Relaxed crystal structures

HgPo (P42/mnm), relaxed in r2SCAN+rVV10:
{"group": "P4_2/mnm", "cell": {"a": 8.213, "c": 4.766}, "sites": [["Hg", "4f", 0.1806, 0.1806, 0], ["Po", "4g", 0.1801, 0.8199, 0]]}

HgPo (Pnnm), relaxed in r2SCAN+rVV10:
{"group": "Pnnm", "cell": {"a": 7.485, "b": 8.209, "c": 4.624}, "sites": [["Hg", "4g", 0.0659, 0.242, 0], ["Po", "4g", 0.2682, 0.5916, 0]]}

CaHgPo2 (R-3m), relaxed in r2SCAN+rVV10:
{"group": "R-3m", "cell": {"a": 4.53, "c": 22.162}, "sites": [["Hg", "3a", 0, 0, 0], ["Ca", "3b", 0, 0, 0.5], ["Po", "6c", 0, 0, 0.2547]]}

NaHg2GaPo4 (I-42m), relaxed in r2SCAN+rVV10:
{"group": "I-42m", "cell": {"a": 7.003, "c": 12.185}, "sites": [["Ga", "2a", 0, 0, 0], ["Na", "2b", 0, 0, 0.5], ["Hg", "4d", 0, 0.5, 0.25], ["Po", "8i", 0.2284, 0.2284, 0.1217]]}

Hg2PoTe (P2/m), relaxed in r2SCAN+rVV10:
{"group": "P2/m", "cell": {"a": 7.414, "b": 4.57, "c": 8.107, "beta": 89.15}, "sites": [["Hg", "2m", 0.0699, 0, 0.2351], ["Po", "2m", 0.2673, 0, 0.5951], ["Hg", "2n", 0.4272, 0.5, 0.7539], ["Te", "2n", 0.2368, 0.5, 0.0988]]}
